Relaxed structures from a DFT study of Si on Ta's site paired with one Ta vacancy in TaSi2 (P6222)

They can include metastable forms and reference structures, such as a clean host or a free molecule. Learned potentials proposed many of the starting structures, and made any amorphous part.

A periodic cell (Si109Ta52), relaxed in r2SCAN:
161
Lattice="0 0 -13.1139 -7.1649 -12.41 0 -14.3298 0 0" pbc="T T T"
Si -20.351 -11.752 -12.027
Si -15.578 -11.757 -12.031
Si -10.795 -11.75 -12.019
Ta -17.904 -10.337 -12.031
Ta -13.128 -10.347 -12.031
Ta -8.349 -10.338 -12.022
Si -15.458 -8.923 -12.035
Si -10.678 -8.92 -12.03
Si -5.902 -8.924 -12.027
Si -17.965 -7.615 -12.026
Si -13.183 -7.62 -12.019
Si -8.416 -7.61 -12.015
Ta -15.518 -6.205 -12.024
Ta -10.738 -6.207 -12.025
Ta -5.96 -6.205 -12.017
Si -13.061 -4.79 -12.01
Si -8.299 -4.794 -12.018
Si -3.508 -4.794 -12.015
Si -15.568 -3.482 -12.017
Si -10.794 -3.483 -12.022
Si -6.026 -3.483 -12.02
Ta -13.122 -2.064 -12.017
Ta -8.352 -2.07 -12.025
Ta -3.573 -2.065 -12.015
Si -10.681 -0.66 -12.029
Si -5.904 -0.655 -12.025
Si -1.123 -0.65 -12.017
Si -14.327 -9.587 -9.852
Si -14.309 -6.969 -9.872
Ta -14.324 -12.405 -9.842
Si -16.715 -11.108 -9.85
Si -11.93 -11.092 -9.838
Si -7.157 -11.105 -9.843
Si -19.104 -9.586 -9.844
Si -9.551 -9.573 -9.835
Ta -16.709 -8.283 -9.839
Ta -11.925 -8.283 -9.843
Ta -7.152 -8.27 -9.842
Si -9.555 -6.97 -9.833
Si -4.751 -6.957 -9.824
Si -16.705 -5.448 -9.828
Si -11.905 -5.427 -9.844
Si -7.153 -5.443 -9.84
Ta -14.315 -4.135 -9.83
Ta -9.548 -4.135 -9.823
Ta -4.762 -4.132 -9.835
Si -11.941 -2.844 -9.803
Si -7.155 -2.826 -9.833
Si -2.37 -2.836 -9.83
Si -14.319 -1.322 -9.832
Si -9.546 -1.32 -9.842
Si -4.771 -1.311 -9.837
Ta -11.932 -0.009 -9.843
Ta -2.382 0 -9.835
Si -17.845 -11.778 -7.656
Si -13.071 -11.758 -7.658
Si -8.291 -11.758 -7.656
Ta -20.301 -10.351 -7.661
Ta -15.517 -10.362 -7.669
Si -17.962 -8.968 -7.672
Si -13.189 -8.938 -7.672
Si -8.413 -8.926 -7.662
Si -15.429 -7.596 -7.659
Ta -13.121 -6.227 -7.748
Ta -8.334 -6.203 -7.682
Si -3.508 -3.481 -7.653
Ta -5.949 -2.071 -7.651
Si -13.178 -0.672 -7.667
Si -8.41 -0.665 -7.662
Si -3.63 -0.648 -7.65
Ta -10.745 -10.325 -7.642
Si -5.914 -7.625 -7.647
Si -10.733 -7.488 -7.569
Ta -17.86 -6.233 -7.595
Si -15.503 -4.863 -7.605
Si -6.012 -4.792 -7.641
Si -13.03 -3.55 -7.571
Si -8.289 -3.495 -7.648
Ta -15.503 -2.076 -7.648
Ta -10.715 -2.081 -7.648
Si -10.748 -4.938 -7.522
Si -20.364 -11.771 -5.474
Si -15.586 -11.77 -5.474
Si -10.806 -11.735 -5.46
Ta -17.934 -10.365 -5.471
Ta -13.149 -10.342 -5.475
Ta -8.384 -10.33 -5.466
Si -15.438 -9.011 -5.468
Si -6.02 -8.966 -5.475
Si -18.204 -7.755 -5.464
Si -12.956 -7.621 -5.541
Si -8.509 -7.575 -5.473
Si -16.114 -6.613 -5.458
Ta -5.988 -6.21 -5.457
Si -14.068 -5.421 -5.472
Si -8.341 -4.811 -5.473
Si -3.53 -4.736 -5.46
Si -10.779 -3.5 -5.463
Si -6.047 -3.495 -5.462
Ta -8.36 -2.071 -5.475
Ta -3.576 -2.067 -5.462
Ta -13.116 -2.032 -5.468
Si -10.701 -0.685 -5.461
Si -5.91 -0.655 -5.467
Si -1.127 -0.655 -5.459
Si -10.673 -8.849 -5.449
Si -15.538 -3.406 -5.419
Si -9.647 -6.834 -3.365
Ta -19.105 -12.404 -3.281
Ta -14.327 -12.4 -3.283
Ta -9.551 -12.399 -3.275
Si -16.717 -11.101 -3.29
Si -11.942 -11.081 -3.282
Si -7.168 -11.091 -3.276
Si -19.13 -9.571 -3.289
Si -14.333 -9.572 -3.288
Si -9.559 -9.569 -3.269
Ta -11.96 -8.261 -3.254
Ta -16.726 -8.232 -3.327
Ta -7.188 -8.25 -3.285
Si -14.343 -6.872 -3.301
Si -4.8 -6.932 -3.261
Si -11.879 -5.536 -3.313
Si -16.661 -5.441 -3.282
Si -7.182 -5.443 -3.282
Ta -9.541 -4.139 -3.269
Ta -4.766 -4.128 -3.271
Si -11.935 -2.878 -3.333
Si -7.165 -2.827 -3.284
Si -2.379 -2.814 -3.262
Si -14.319 -1.3 -3.269
Si -9.553 -1.31 -3.286
Si -4.772 -1.304 -3.278
Ta -14.288 -4.136 -3.239
Si -17.849 -11.751 -1.1
Si -13.078 -11.756 -1.097
Si -8.291 -11.75 -1.091
Ta -20.292 -10.335 -1.097
Ta -15.516 -10.344 -1.104
Ta -10.747 -10.336 -1.093
Si -17.961 -8.917 -1.108
Si -13.196 -8.916 -1.089
Si -8.423 -8.913 -1.093
Si -15.462 -7.615 -1.104
Si -10.674 -7.61 -1.104
Si -5.918 -7.614 -1.093
Ta -13.126 -6.207 -1.07
Ta -8.356 -6.207 -1.093
Ta -3.576 -6.196 -1.097
Si -15.557 -4.776 -1.074
Si -10.814 -4.804 -1.103
Si -6.029 -4.79 -1.091
Si -13.049 -3.488 -1.083
Si -8.299 -3.483 -1.09
Si -3.513 -3.48 -1.083
Ta -15.517 -2.062 -1.083
Ta -10.748 -2.07 -1.108
Ta -5.963 -2.07 -1.096
Si -13.18 -0.656 -1.093
Si -8.413 -0.659 -1.1
Si -3.638 -0.649 -1.091
